Relaxed point defects in AuMn6P7O24 (P21/m)

Each is one defect in a periodic cell, named by the atoms that it adds and removes. Nearby atoms may have rearranged, and its site needn't be the most stable one. Unless it was free, the lattice is the bulk crystal's, which may come from another functional.

One O vacancy (Au8Mn48O191P56), relaxed in r2SCAN+U:
303
Lattice="10.6311 0 0.0732 -14.666 0 12.6097 0 -27.595 0" pbc="T T T"
O 0.991 -12.54 0.032
O 4.898 -15.06 0.088
O 10.219 -15.073 0.11
O 6.302 -12.522 0.094
O 4.632 -23.227 0.242
O 9.942 -23.225 0.277
O -0.188 -18.159 0.299
O 5.134 -18.152 0.338
Mn 0.639 -24.999 0.434
P 2.551 -6.788 0.415
Mn 5.958 -25.014 0.471
O 2.504 -21.876 0.477
O 7.813 -21.878 0.511
O 2.903 -19.351 0.588
O 8.21 -19.352 0.622
Mn 1.215 -16.425 0.557
Mn 6.531 -16.403 0.593
P 7.858 -6.821 0.623
O 1.558 -26.891 1.066
O 6.884 -26.921 1.111
O 2.498 -24.312 1.101
O 7.81 -24.316 1.135
P 3.378 -23.101 1.082
P 8.686 -23.103 1.117
P 3.918 -18.263 1.226
O 2.12 -14.512 1.169
O 7.45 -14.478 1.227
O 1.263 -6.947 1.182
O 3.823 -6.588 1.159
P 9.225 -18.264 1.26
O 3.101 -17.004 1.345
P 1.425 -13.166 1.349
O 6.546 -6.967 1.34
P 6.179 -0.67 1.298
P 0.873 -0.65 1.251
O 8.412 -17.002 1.375
P 6.75 -13.135 1.413
O -1.536 -6.662 1.387
O -1.595 -3.329 1.447
O 3.739 -3.298 1.482
O -1.006 -10.453 1.58
O 4.289 -10.509 1.602
Mn 0.42 -8.89 1.729
Mn -0.178 -4.969 1.726
Mn 5.12 -4.975 1.751
O 2.081 -1.511 1.813
Mn -1.858 -26.512 1.927
O 2.625 -12.286 1.905
Mn 5.663 -8.887 1.856
O 7.36 -1.556 1.884
Mn 3.451 -26.506 1.963
Mn -1.308 -14.97 2.038
O 7.95 -12.235 1.961
Mn 4 -14.964 2.086
O -0.266 -0.599 2.266
O 5.036 -0.589 2.306
O -0.33 -25.122 2.432
O 0.285 -13.217 2.359
O 5.621 -13.199 2.433
O 6.77 -3.976 2.445
O 1.459 -3.919 2.368
P -2.756 -2.974 2.376
P 2.573 -2.929 2.403
O 4.989 -25.127 2.467
O -1.588 -22.71 2.498
O 3.736 -22.71 2.537
O 0.257 -16.33 2.548
P 3.118 -10.887 2.513
P -2.183 -10.832 2.486
O 2.015 -9.877 2.469
O 7.34 -9.829 2.539
Au -0.954 -20.816 2.583
Au 4.373 -20.817 2.62
O -0.999 -18.796 2.581
O 4.326 -18.797 2.619
O 5.575 -16.321 2.584
Au -0.836 -7.628 3.708
O -0.878 -5.285 3.724
P 0.147 -24.718 3.825
O -4.048 -23.731 3.779
O 1.268 -23.727 3.813
Au 4.175 -7.019 3.8
O 4.261 -5.004 3.794
O -2.26 -2.611 3.774
O 3.037 -2.549 3.808
O -2.317 -27.06 3.941
P 5.466 -24.726 3.861
O -3.455 -17.694 3.919
O 3.561 -11.275 3.919
O -1.704 -11.191 3.889
O 4.824 -8.91 3.855
O 2.982 -27.053 3.984
O 1.872 -17.669 3.97
P 0.743 -16.692 3.951
P 6.063 -16.699 3.982
O -1.735 -14.315 4.055
O 3.555 -14.312 4.096
Mn -0.688 -1.266 4.28
Mn 4.615 -1.201 4.337
O -4.663 -26.123 4.405
O 0.643 -26.114 4.449
Mn -0.183 -12.614 4.365
Mn -2.446 -22.706 4.501
Mn 2.875 -22.711 4.536
O -4.061 -15.28 4.479
O 1.225 -15.262 4.518
Mn 5.147 -12.627 4.453
Mn -1.837 -18.728 4.637
O -1.004 -24.305 4.748
Mn 3.481 -18.724 4.673
O 4.313 -24.32 4.785
O -0.409 -17.07 4.884
O 4.908 -17.063 4.918
P -3.448 -26.993 4.959
P 1.85 -26.991 5.001
O 0.738 -10.304 5.018
O 0.206 -3.327 4.961
O -5.113 -3.228 4.983
O -3.322 -20.748 5.072
O 1.996 -20.749 5.103
P -2.877 -14.403 5.066
P 2.41 -14.384 5.104
P -0.591 -4.613 5.062
P -5.937 -4.48 5.111
O -5.873 -20.342 5.171
O -0.555 -20.342 5.208
O -4.546 -10.523 5.178
P -5.423 -9.307 5.226
P -0.139 -9.092 5.246
O -4.128 -0.749 5.161
O 1.162 -0.747 5.195
O -3.576 -13.058 5.259
O 1.701 -13.036 5.283
O -4.919 -5.575 5.732
Mn -3.198 -2.683 5.749
O -4.532 -8.097 5.823
O 0.421 -5.641 5.814
Mn 2.058 -2.666 5.784
P -4.581 -20.571 5.875
P 0.738 -20.572 5.909
Mn -2.662 -11.156 5.887
Mn 2.553 -11.115 5.876
O -1.83 -4.476 5.931
O -6.663 -9.432 6.086
O -1.356 -9.39 6.129
O 3.487 -4.371 6.083
O 0.837 -8.12 6.15
O -6.925 -1.301 6.247
O -3.006 -26.35 6.267
O 2.295 -26.358 6.312
O -1.569 -1.326 6.287
O -2.438 -15.042 6.375
O 2.848 -15.021 6.414
O -6.392 -12.484 6.352
O -1.009 -12.48 6.38
O -2.708 -23.225 6.546
O 2.611 -23.229 6.58
O -7.516 -18.142 6.604
O -2.207 -18.144 6.64
Mn -6.701 -25.017 6.735
P -4.777 -6.8 6.741
Mn -1.382 -25.008 6.771
O -4.837 -21.875 6.776
O 0.485 -21.874 6.812
O -4.436 -19.346 6.886
O 0.887 -19.348 6.922
Mn -6.137 -16.39 6.851
Mn -0.81 -16.403 6.898
P 0.554 -6.755 6.922
O -5.781 -26.911 7.356
O -0.463 -26.904 7.387
O -4.841 -24.314 7.402
O 0.476 -24.312 7.439
P -3.965 -23.101 7.384
P 1.355 -23.101 7.419
O -5.232 -14.486 7.429
O -3.481 -6.592 7.442
P -3.426 -18.254 7.525
O 0.1 -14.493 7.482
O -6.035 -6.976 7.543
P 1.897 -18.257 7.564
O -4.243 -16.994 7.64
P -5.926 -13.141 7.644
O -8.814 -6.475 7.584
P -6.47 -0.668 7.552
P -1.155 -0.657 7.588
O 1.079 -16.999 7.682
P -0.587 -13.146 7.684
O -0.733 -6.892 7.701
O -8.94 -3.289 7.75
O -3.597 -3.316 7.771
O -8.39 -10.471 7.857
O -3.056 -10.481 7.903
Mn -2.161 -4.979 7.983
Mn -7.493 -4.899 8.035
Mn -6.918 -8.903 8.134
O -5.26 -1.53 8.113
Mn -9.203 -26.512 8.226
O -4.703 -12.285 8.198
Mn -1.599 -8.883 8.16
O 0.042 -1.496 8.214
Mn -3.89 -26.499 8.253
Mn -8.656 -14.963 8.338
O 0.62 -12.292 8.272
Mn -3.35 -14.966 8.357
O -7.596 -0.598 8.58
O -2.305 -0.576 8.589
O -7.665 -25.126 8.735
O -7.039 -13.223 8.682
O -1.728 -13.219 8.691
O -5.854 -3.928 8.732
O -0.584 -3.906 8.744
P -10.09 -2.925 8.692
P -4.741 -2.932 8.712
O -2.347 -25.118 8.77
O -8.917 -22.708 8.8
O -3.609 -22.706 8.838
O -7.079 -16.327 8.849
P -9.514 -10.892 8.81
P -4.195 -10.902 8.834
Au -8.282 -20.814 8.883
Au -2.975 -20.81 8.921
O -8.327 -18.795 8.882
O -3.019 -18.791 8.918
O -1.764 -16.322 8.889
O -5.315 -9.911 8.875
O -0.011 -9.911 8.923
P -7.19 -24.711 10.125
O -11.387 -23.709 10.074
O -6.074 -23.714 10.109
O -2.464 -8.908 10.137
Au -8.3 -7.031 10.11
Au -3.117 -7.013 10.074
O -8.242 -5.024 10.129
O -3.035 -4.997 10.072
O -9.588 -2.574 10.093
O -4.261 -2.533 10.106
P -1.87 -24.708 10.161
O -10.801 -17.719 10.211
O -5.49 -17.726 10.248
P -6.599 -16.725 10.245
O -9.006 -11.297 10.191
O -3.707 -11.324 10.218
O -7.691 -8.925 10.178
O -9.645 -27.038 10.253
O -4.341 -27.028 10.282
P -1.281 -16.721 10.283
O -9.065 -14.367 10.371
O -3.756 -14.372 10.389
Mn -8.022 -1.202 10.605
Mn -2.705 -1.177 10.622
O -11.989 -26.1 10.711
Mn -7.482 -12.692 10.711
Mn -2.16 -12.691 10.722
O -6.685 -26.1 10.758
Mn -9.775 -22.703 10.806
Mn -4.464 -22.707 10.84
O -11.398 -15.311 10.803
O -6.086 -15.317 10.837
Mn -9.18 -18.74 10.94
Mn -3.865 -18.743 10.975
O -8.34 -24.304 11.051
O -3.02 -24.304 11.088
O -7.752 -17.087 11.183
O -2.433 -17.09 11.22
P -10.779 -26.972 11.268
P -5.469 -26.97 11.304
O -12.452 -3.216 11.303
O -5.339 -20.75 11.416
O -10.652 -20.748 11.378
P -10.207 -14.438 11.381
P -4.89 -14.446 11.407
O -7.086 -3.232 11.417
O -7.892 -20.35 11.513
O -13.204 -20.348 11.481
O -11.857 -10.525 11.497
P -12.731 -9.31 11.508
P -7.882 -4.5 11.535
P -2.63 -4.481 11.471
O -11.465 -0.726 11.462
O -6.149 -0.726 11.502
O -10.907 -13.091 11.56
O -5.591 -13.1 11.598
O -6.534 -10.535 11.645
P -7.395 -9.312 11.643
O -12.221 -5.567 12.013
O -11.858 -8.096 12.13
Mn -10.55 -2.648 12.071
Mn -5.201 -2.63 12.122
P -11.911 -20.574 12.183
P -6.6 -20.575 12.218
Mn -9.993 -11.196 12.181
Mn -4.664 -11.219 12.222
O -6.863 -5.574 12.238
O -13.993 -9.438 12.337
O -6.527 -8.105 12.312
O -8.683 -9.423 12.43
O -9.132 -4.401 12.372
O -3.843 -4.408 12.371
O -14.232 -1.275 12.545
O -10.337 -26.339 12.58
O -5.023 -26.337 12.615
O -8.926 -1.294 12.592
